Relaxed structures: amorphous Sn56Mg21Ga16In7 oxide

A learned potential made each cell by melting and quenching, and DFT then relaxed it at 0 K.

A cell of the glass, with its volume free (Ga6In2Mg8O62Sn21), relaxed in r2SCAN+rVV10:
99
Lattice="10.7186 0 0 0 10.7186 0 0 0 10.7186" pbc="T T T"
O 1.59 2.54 0.06
O 3.08 8.446 0.146
O 7.727 8.644 0.312
O 10.234 4.505 0.359
O 7.703 5.75 0.438
Sn 0.501 0.932 0.672
O 4.939 5.532 0.905
O 3.726 0.991 1.001
Ga 8.91 3.304 0.98
Sn 9.741 6.538 1.019
O 10.364 8.523 1.015
Sn 1.404 4.305 1.283
Mg 8.768 9.937 1.35
Sn 6.596 7.346 1.413
Sn 5.647 0.598 1.494
O 5.951 2.85 1.493
O 9.794 1.835 1.695
O 5.443 9.291 1.797
O 3.308 3.706 1.899
O 0.673 6.023 2.117
Mg 3.521 8.885 2.083
O 1.517 0.43 2.35
O 3.116 7.019 2.516
O 8.496 6.983 2.539
O 7.323 0.874 2.579
O 8.433 3.776 2.734
Sn 2.834 1.969 2.841
O 1.083 3.187 2.901
In 4.255 5.268 2.966
O 5.852 6.765 3.206
O 8.673 9.579 3.201
Sn 6.759 2.765 3.342
O 4.832 1.413 3.393
In 10.02 2.635 3.79
Sn 1.627 6.802 3.846
O 3.2 9.734 3.843
O 0.605 8.611 3.861
Sn 9.386 7.984 4.086
O 5.747 4.272 4.164
Ga 1.395 10.402 4.232
Ga 7.848 0.056 4.328
O 2.738 5.174 4.521
O 10.435 6.199 4.475
O 10.567 0.823 4.623
O 2.42 1.486 4.732
Ga 4.536 10.671 4.663
O 7.902 1.988 4.867
Sn 6.575 6.035 4.939
O 6.279 10.3 5.167
O 7.769 7.663 5.32
O 10.064 3.483 5.701
O 8.974 10.023 5.737
O 2.257 7.346 5.797
O 7.981 5.005 5.866
O 1.301 10.024 6.187
Sn 10.127 5.417 6.299
O 5.107 6.136 6.27
O 4.287 0.594 6.378
Sn 3.037 5.572 6.55
Sn 10.433 0.547 6.669
Sn 2.788 1.786 6.735
O 10.055 7.475 6.707
Sn 8.299 3.156 6.769
Ga 1.052 8.302 6.812
Mg 6.131 0.578 6.931
O 3.578 3.617 6.897
Sn 8.388 8.724 7.09
O 6.528 2.476 7.34
O 1.158 5.322 7.316
O 1.016 1.816 7.485
O 9.058 1.573 7.698
Mg 5.219 3.758 7.916
O 9.317 4.674 8.055
Mg 5.526 6.796 8.111
O 9.986 9.624 8.067
O 7.306 10.218 8.1
O 7.341 7.581 8.302
O 3.721 6.178 8.438
O 4.74 9.073 8.389
O 1.616 8.35 8.582
O 3.345 0.915 8.781
O 6.37 5.06 8.841
Mg 0.37 5.151 9.142
Mg 8.15 5.921 9.112
Sn 3.038 9.675 9.224
Mg 8.092 1.103 9.376
Sn 6.389 9.194 9.591
O 4.586 3.287 9.726
O 9.994 6.863 9.7
Sn 10.651 8.918 9.801
Ga 3.361 2.073 10.231
O 1.366 10.357 10.168
O 7.847 2.953 10.263
O 5.536 7.468 10.297
O 6.401 0.36 10.374
O 1.977 5.393 10.417
Sn 3.602 6.558 10.401
O 9.558 0.087 10.483
Sn 6.175 4.142 10.653

A cell of the glass, with its volume free (Ga5In3Mg8O62Sn21), relaxed in r2SCAN+rVV10:
99
Lattice="10.5949 0 0 0 10.5949 0 0 0 10.5949" pbc="T T T"
O 2.795 7.023 0.072
O 0.106 0.828 0.547
O 8.914 5.923 0.601
Sn 2.132 5.071 0.691
O 6.638 0.613 0.907
Sn 4.591 7.385 1.015
O 6.347 3.684 1.06
O 4.06 9.296 1.056
O 1.599 3.062 1.166
Mg 4.715 0.599 1.263
O 9.164 3.238 1.343
O 6.702 7.815 1.394
O 10.083 8.985 1.61
Sn 7.737 9.59 1.554
Sn 7.549 2.162 1.731
O 3.759 5.437 1.95
O 0.765 5.747 2.142
Mg 9.411 5.032 2.305
O 2.158 0.298 2.434
O 4.182 2.352 2.464
Sn 0.085 0.12 2.596
O 8.702 0.667 2.561
Sn 5.099 4.105 2.616
O 2.037 7.886 2.909
Sn 2.19 2.306 3.01
O 4.973 0.005 3.144
O 4.734 7.546 3.076
Sn 0.039 7.577 3.139
Sn 3.467 9.278 3.078
O 6.632 5.275 3.315
O 8.821 6.743 3.254
Sn 6.823 7.278 3.407
Mg 2.395 6.046 3.547
O 7.486 9.201 3.518
O 6.727 2.404 3.555
O 0.322 1.806 3.684
O 2.357 4.084 3.829
O 0 9.357 4.143
O 9.014 4.038 4.185
Ga 5.141 1.435 4.298
O 5.038 3.903 4.695
In 9.062 2.025 4.805
Ga 6.996 4.214 4.929
O 0.469 6.344 4.85
O 3.3 1.755 4.965
O 3.344 9.215 5.076
O 6.193 7.806 5.325
O 3.17 6.133 5.412
Sn 7.277 9.647 5.494
Sn 3.246 4.024 5.617
O 5.685 0.279 5.741
O 8.763 0.328 5.86
Sn 9.929 4.883 5.859
O 7.102 2.739 6.071
Mg 4.282 7.663 6.092
O 8.634 8.174 6.065
O 7.877 5.378 6.177
Sn 2.842 0.093 6.275
O 0.976 0.522 6.336
In 10.368 9.32 6.306
O 1.401 4.335 6.463
Ga 1.573 6.458 6.499
O 9.637 2.996 6.715
O 1.468 8.287 6.992
Sn 7.208 7.11 7.101
O 5.333 6.466 7.349
O 10.401 6.063 7.422
O 3.852 3.839 7.501
O 6.806 9.307 7.582
Ga 5.305 10.466 7.65
O 3.837 1.114 7.66
Mg 10.49 1.392 7.692
O 3.887 9.101 7.683
Sn 7.776 2.992 7.918
O 2.667 6.269 8.143
O 9.87 10.11 8.239
Mg 1.902 4.083 8.398
O 6.321 1.28 8.502
Ga 4.404 5.52 8.64
Mg 7.938 10.555 8.748
O 6.163 3.949 8.841
Sn 4.658 2.55 8.945
O 7.935 6.774 8.88
Sn 2.322 8.14 8.914
O 1.091 2.297 8.99
O 8.886 1.73 9.095
O 8.843 4.213 9.185
Sn 9.782 6.112 9.367
O 0.358 7.694 9.641
O 1.784 9.877 9.726
O 3.436 4.254 9.837
O 0.674 4.76 9.9
O 5.345 6.29 10.144
Sn 10.393 9.57 10.118
Sn 10.236 2.858 10.294
O 8.388 9.517 10.311
Mg 2.045 1.141 10.362
O 3.931 1.468 10.366
In 7.138 5.29 10.354

A cell of the glass, with its volume free (Ga7In3Mg7O62Sn20), relaxed in r2SCAN+rVV10:
99
Lattice="10.5879 0 0 0 10.5879 0 0 0 10.5879" pbc="T T T"
O 4.179 2.224 0.082
Sn 8.743 3.34 0.368
Sn 9.696 6.933 0.403
O 3.307 9.968 0.521
Sn 2.092 5.482 0.596
O 0.05 8.774 0.677
O 5.808 10.302 0.673
O 3.057 7.217 1.1
O 9.628 1.79 1.225
Mg 9.565 10.356 1.211
Ga 6.694 8.689 1.343
O 5.504 4.63 1.362
Sn 1.09 2.022 1.546
O 8.005 7.221 1.482
Sn 4.419 0.821 1.56
O 0.436 6.186 1.8
O 8.217 4.135 2.108
O 7.978 9.836 2.162
O 6.11 1.616 2.308
O 0.65 0.219 2.425
O 2.937 4.972 2.424
Sn 4.565 6.106 2.426
O 2.958 1.915 2.467
O 5.305 8.007 2.554
O 0.525 3.483 2.77
In 6.395 3.5 3.04
Mg 7.808 6.297 3.22
Ga 7.382 0.599 3.253
Ga 0.834 6.963 3.412
O 4.246 10.489 3.436
Ga 9.435 3.493 3.543
O 2.084 8.414 3.547
O 6.043 5.455 3.697
Mg 2.102 4.03 3.918
O 8.091 2.205 4.016
O 10.104 8.127 4.045
Sn 4.047 8.668 4.124
Sn 0.668 9.859 4.138
O 9.106 5.246 4.191
O 4.957 2.865 4.401
Sn 3.511 1.398 4.539
O 4.036 6.723 4.575
O 1.209 5.687 4.723
O 6.818 10.138 4.66
O 9.458 10.489 4.733
O 1.81 2.289 4.788
O 7.139 7.406 4.787
Sn 8.454 8.775 5.359
O 10.089 3.215 5.509
Ga 5.777 6.338 5.544
O 2.126 10.413 5.468
Mg 8.789 1.523 5.834
O 3.284 4.236 5.754
Sn 10.037 5.254 5.921
O 4.419 9.137 6.078
O 4.393 1.385 6.336
Ga 0.872 2.191 6.322
Sn 2.584 6 6.3
Sn 5.048 3.369 6.403
O 6.465 4.807 6.389
In 6.004 10.569 6.514
O 9.32 7.108 6.562
O 1.774 7.821 6.589
O 10.369 0.874 6.954
O 7.13 1.88 6.994
O 8.031 9.738 7.042
O 4.365 6.311 7.104
Sn 2.72 9.443 7.26
O 0.911 5.46 7.389
O 9.062 4.553 7.565
O 6.56 7.451 7.627
O 1.486 2.809 7.938
Sn 7.878 6.014 7.99
Mg 0.27 7.429 8.005
O 4.495 3.182 8.355
O 3.412 0.29 8.498
O 6.101 10.463 8.637
O 1.099 9.283 8.678
Mg 0.118 4.077 8.773
Mg 7.578 8.89 8.779
In 10.518 0.489 8.94
Sn 7.558 1.329 8.872
Sn 5.008 6.814 8.932
O 3.632 8.36 8.939
O 8.965 7.405 9.143
Sn 2.838 2.096 9.175
O 9.352 2.41 9.171
O 6.457 5.344 9.295
Ga 4.759 9.743 9.781
O 8.661 10.419 9.75
O 3.82 5.39 9.895
O 1.09 6.775 9.855
Sn 5.262 3.908 10.118
O 6.931 2.699 10.224
O 6.026 8.127 10.151
O 1.394 1.105 10.321
O 9.579 4.989 10.257
Sn 1.957 8.595 10.541
O 1.565 3.644 10.562

A cell of the glass, with its volume free (Ga6In2Mg8O62Sn21), relaxed in r2SCAN+rVV10:
99
Lattice="10.6532 0 0 0 10.6532 0 0 0 10.6532" pbc="T T T"
O 10.093 10.286 0.137
In 7.516 6.144 0.212
O 7.816 1.429 0.387
In 3.483 4.976 0.368
O 7.521 9.475 0.385
O 5.359 0.658 0.566
O 4.348 8.376 0.585
O 9.234 4.877 0.739
O 2.376 10.397 0.758
Sn 0.791 0.958 0.932
Mg 3.597 1.304 0.874
Sn 0.284 5.979 0.857
Sn 2.428 8.463 1.001
O 6.789 3.599 1.089
Sn 8.764 3.044 1.166
O 5.566 5.938 1.342
Sn 9.256 8.848 1.373
O 2.291 6.332 1.506
O 0.481 8.068 1.593
Mg 6.92 0.195 1.769
O 8.31 7.151 1.912
O 3.821 4.023 2.241
Mg 4.902 7.608 2.247
O 0.888 2.611 2.422
Sn 5.845 4.465 2.742
O 0.569 0.019 2.763
O 3.397 1.42 2.939
O 0.095 5.771 2.882
O 8.542 10.018 2.851
O 8.913 2.325 2.977
O 3.043 8.201 3.052
Ga 8.956 6.137 3.417
Sn 2.471 3.23 3.488
O 7.728 4.807 3.513
Ga 1.752 6.691 3.476
O 6.084 10.549 3.54
O 6.093 2.733 3.737
O 6.201 7.845 3.661
Sn 10.469 1.452 3.928
Mg 2.019 9.696 4.141
O 4.985 5.393 4.347
Sn 4.888 1.275 4.354
Sn 7.468 9.315 4.386
O 8.765 7.64 4.522
Mg 7.887 3.07 4.575
O 2.211 5.115 4.609
O 1.082 7.983 4.653
O 0.945 2.87 5.104
O 3.566 2.732 5.216
Sn 5.566 7.002 5.317
O 0.921 0.303 5.377
O 9.088 1.358 5.369
O 3.579 10.643 5.447
O 9.93 5.553 5.517
Mg 3.879 4.64 5.815
Sn 10.267 7.576 5.885
O 6.02 1.101 6.145
O 6.016 8.867 6.076
O 8.523 9.501 6.157
Sn 0.84 4.626 6.317
Sn 2.204 1.582 6.414
O 7.731 3.58 6.427
O 4.053 6.589 6.57
O 6.859 6.468 6.764
Sn 9.923 0.257 6.888
Sn 4.863 10.361 7.117
O 1.23 6.539 7.238
O 0.385 9.105 7.176
Ga 7.246 2.091 7.289
O 4.973 4.172 7.34
Mg 8.579 5.039 7.386
O 2.25 3.562 7.464
O 9.182 7.093 7.594
Sn 7.45 8.428 7.697
O 3.645 1.247 7.815
O 0.726 1.378 7.834
O 10.312 4.137 7.907
Sn 2.893 7.337 8.081
O 8.632 1.167 8.18
O 3.809 9.047 8.172
Sn 5.733 5.715 8.338
Ga 4.4 2.821 8.419
O 6.366 10.021 8.45
O 6.13 2.129 8.744
O 8.95 9.362 8.73
Sn 10.495 8.096 8.857
O 7.364 4.927 9.139
Sn 0.844 3.095 9.166
O 3.94 6.049 9.244
O 6.483 7.456 9.27
O 1.678 7.877 9.68
Ga 8.438 0.148 9.817
O 4.391 3.242 10.24
Mg 5.628 9.319 10.165
O 1.376 4.776 10.276
O 2.067 2.036 10.399
O 9.645 7.156 10.363
Ga 6.091 2.265 10.577
O 10.196 2.335 10.589

A cell of the glass, with its volume free (Ga5In3Mg8O62Sn21), relaxed in r2SCAN+rVV10:
99
Lattice="10.6779 0 0 0 10.6779 0 0 0 10.6779" pbc="T T T"
Sn 9.522 10.602 0.122
O 9.481 3.54 0.315
O 2.247 1.275 0.356
Sn 0.658 2.649 0.356
O 5.992 2.915 0.414
Mg 10.129 5.392 0.879
In 5.704 0.847 0.996
O 6.526 5.761 1.035
Mg 1.235 8 1.044
O 2.996 8.92 1.05
O 1.255 4.437 1.147
O 10.5 1.125 1.48
Sn 4.958 4.613 1.619
O 6.124 8.866 1.615
In 8.011 3.169 1.695
O 3.548 6.238 1.701
Ga 2.427 0.053 1.756
O 9.036 9.754 2.037
O 4.187 0.33 2.265
Sn 4.496 7.919 2.325
O 9.015 4.985 2.608
O 0.972 6.867 2.593
O 6.872 0.852 2.696
O 1.109 9.797 2.721
O 6.397 3.877 2.945
Sn 2.112 5.143 2.872
Mg 7.321 5.982 2.889
O 3.704 3.899 3.003
Sn 7.348 9.507 3.143
Sn 10.112 0.274 3.327
O 9.158 2.287 3.355
O 5.491 6.6 3.438
O 0.987 3.655 3.757
O 3.397 8.792 3.773
O 7.898 7.636 3.899
O 2.694 1.123 4.12
Sn 1.501 8.098 4.155
Sn 4.341 0.065 4.277
Mg 7.46 1.857 4.342
Sn 9.719 4.059 4.305
O 5.806 9.384 4.446
Mg 4.998 3.622 4.513
O 8.39 0.009 4.627
O 2.441 6.224 4.661
O 10.369 8.752 4.718
O 0.27 0.869 5.019
O 5.575 1.691 5.106
O 10.178 5.818 5.167
Sn 1.714 2.379 5.277
O 7.958 3.613 5.265
In 6.011 7.312 5.35
Sn 9.1 7.449 5.635
O 5.277 5.176 5.749
O 3.314 3.42 5.799
O 1.908 8.953 5.99
O 0.255 3.463 6.19
Sn 3.365 5.391 6.312
O 7.575 6.209 6.308
O 4.088 10.553 6.332
Ga 0.801 10.37 6.392
O 7.696 8.648 6.453
Sn 8.448 10.433 6.703
O 4.411 7.487 6.804
Mg 0.051 5.321 7.023
Sn 5.251 1.319 7.082
O 8.796 1.635 7.069
Sn 7.538 4.397 7.066
Ga 3.385 8.985 7.051
O 1.455 1.3 7.232
O 1.836 5.832 7.54
O 9.981 7.054 7.492
O 10.172 9.776 7.462
O 6.314 2.918 7.682
O 6.622 10.672 7.728
Sn 10.369 2.497 7.929
O 9.293 4.247 8.022
O 4.046 4.859 8.21
Mg 5.134 6.558 8.417
O 2.709 9.676 8.624
O 4.163 1.859 8.661
O 6.582 5.127 8.904
Mg 2.404 0.983 9.014
O 1.254 3.512 9.215
Sn 10.162 7.859 9.229
Sn 5.171 3.535 9.278
O 6.368 7.739 9.329
O 8.687 9.274 9.426
Sn 2.388 5.381 9.497
Sn 6.755 9.654 9.473
O 10.508 1.298 9.57
O 3.66 7.068 9.601
Ga 3.61 8.846 9.992
O 4.956 10.176 10.112
Ga 7.29 6.349 10.164
O 0.904 6.6 10.227
O 9.026 6.679 10.487
O 0.296 9.195 10.519
O 7.541 0.511 10.595
O 3.815 4.268 10.622

A cell of the glass, with its volume free (Ga6In2Mg8O62Sn21), relaxed in r2SCAN+rVV10:
99
Lattice="10.6553 0 0 0 10.6553 0 0 0 10.6553" pbc="T T T"
Sn 10.242 6.572 0.123
O 1.8 3.262 0.213
Ga 5.928 1.715 0.275
Sn 7.066 9.17 0.287
O 10.019 2.26 0.512
O 8.916 8.089 0.529
O 3.961 5.634 0.629
Mg 5.993 5.686 0.72
Sn 2.744 7.259 0.818
O 8.43 0 0.904
Sn 1.185 1.509 1.098
Sn 3.48 3.706 1.103
Sn 9.023 4.066 1.411
O 0.749 7.797 1.411
O 3.694 8.852 1.695
Mg 4.196 0.076 1.829
O 10.421 5.404 1.906
O 7.631 5.646 1.929
Sn 9.786 9.388 1.852
O 0.734 10.437 1.914
O 5.943 1.215 2.033
O 5.351 3.938 1.961
O 3.013 1.648 2.056
O 7.058 8.808 2.252
O 8.311 2.874 2.833
O 2.82 6.684 2.857
O 2.661 4.087 2.958
O 0.531 2.222 3.074
O 5.435 6.939 3.338
Mg 6.832 10.41 3.348
Sn 6.273 2.743 3.356
In 0.738 6.723 3.356
Sn 7.466 7.111 3.382
O 8.898 0.039 3.464
O 9.544 8.08 3.473
In 4.326 5.188 3.575
Sn 3.937 8.342 3.625
O 4.811 10.19 3.679
Ga 9.571 1.763 3.849
Sn 2.333 2.373 4.033
O 4.367 2.486 4.41
O 6.191 4.424 4.424
O 2.004 8.5 4.397
O 6.708 1.295 4.642
O 7.229 8.851 4.793
Ga 4.744 0.774 5.12
O 0.427 5.83 5.135
O 8.023 6.265 5.126
Sn 9.197 9.474 5.085
O 2.803 0.669 5.181
O 0.045 0.15 5.394
O 9.03 2.409 5.497
O 3.631 5.488 5.465
O 4.54 8.404 5.61
O 1.377 3.181 5.655
Sn 1.676 9.807 5.788
Sn 6.842 4.932 6.182
Sn 1.877 5.052 6.315
Mg 9.645 6.274 6.452
O 10.102 8.308 6.461
Mg 7.39 1.498 6.571
Ga 4.025 6.963 6.623
Sn 6.311 9.098 6.628
O 5.607 0.304 6.697
O 8.217 10.255 6.72
Sn 10.163 3.061 6.972
O 5.611 6.184 7.141
O 6.096 3.161 7.222
O 8.5 4.699 7.209
O 2.311 6.887 7.17
O 0.301 4.845 7.602
O 7.559 7.801 7.747
O 1.925 9.712 7.758
O 2.988 4.238 7.998
O 3.54 1.081 8.133
O 8.657 2.213 8.163
Sn 4.369 2.895 8.194
O 5.011 8.596 8.152
Sn 9.154 9.053 8.198
O 0.787 2.353 8.338
Ga 1.364 0.672 8.658
Mg 1.512 7.692 8.667
Ga 6.254 6.862 8.816
O 10.232 7.543 8.947
Mg 7.846 3.983 9
O 10.288 10.548 9.07
Mg 1.347 4.228 9.24
Sn 3.862 9.978 9.179
O 7.657 10.1 9.217
O 6.445 5.181 9.524
O 2.928 8.344 9.809
Sn 8.876 1.138 9.894
O 1.463 6.113 10.122
O 4.595 2.781 10.214
O 9.272 4.836 10.219
O 2.229 0.407 10.273
O 7.461 2.54 10.452
O 6.026 7.575 10.519
O 5.291 10.562 10.585
